Relaxed point defects in Sc3V6C8 (P31m)

Each is one defect in a periodic cell, named by the atoms that it adds and removes. Nearby atoms may have rearranged, and its site needn't be the most stable one. Unless it was free, the lattice is the bulk crystal's, which may come from another functional.

One interstitial He atom (C24HeSc9V18), relaxed in r2SCAN with the lattice free:
52
Lattice="7.9048 4.5639 0 -7.9048 4.5639 0 5.2699 0 7.5083" pbc="T T T"
He 7.905 4.564 0.412
Sc -3.531 3.011 1.427
Sc 1.739 3.012 1.417
Sc -0.842 4.564 1.427
Sc 4.427 4.564 1.417
Sc -3.531 6.116 1.427
Sc 1.739 6.116 1.417
Sc -0.922 1.598 1.475
Sc -6.06 4.564 1.475
Sc -0.922 7.53 1.475
C 0.89 1.541 2.784
C -1.757 3.043 2.812
C 3.524 3.024 2.794
C -4.391 4.564 2.812
C 0.857 4.564 2.794
C 6.125 4.564 2.784
C -1.757 6.085 2.812
C 3.524 6.104 2.794
C 0.89 7.586 2.784
V 2.636 1.539 3.906
V 0.015 3.052 3.906
V 5.254 3.051 3.906
V 0.015 6.075 3.906
V 5.254 6.077 3.906
V 2.636 7.588 3.906
V -2.635 4.564 4.031
V 2.635 4.564 4.036
V 7.905 4.564 4.037
C 4.406 1.496 5.165
C 1.774 3.072 5.161
C 7.051 3.084 5.153
C -0.907 4.564 5.165
C 4.358 4.564 5.161
C 9.613 4.564 5.153
C 7.051 6.044 5.153
C 1.774 6.056 5.161
C 4.406 7.632 5.165
V 6.277 1.744 6.19
V 3.618 2.861 6.225
V 8.891 2.857 6.226
V 0.668 4.564 6.225
V 5.933 4.564 6.226
V 11.161 4.564 6.19
V 3.618 6.267 6.225
V 8.891 6.271 6.226
V 6.277 7.384 6.19
C 2.64 1.512 7.436
C -0.011 3.043 7.436
C 5.275 3.033 7.436
C -0.011 6.085 7.436
C 5.275 6.095 7.436
C 2.64 7.616 7.436
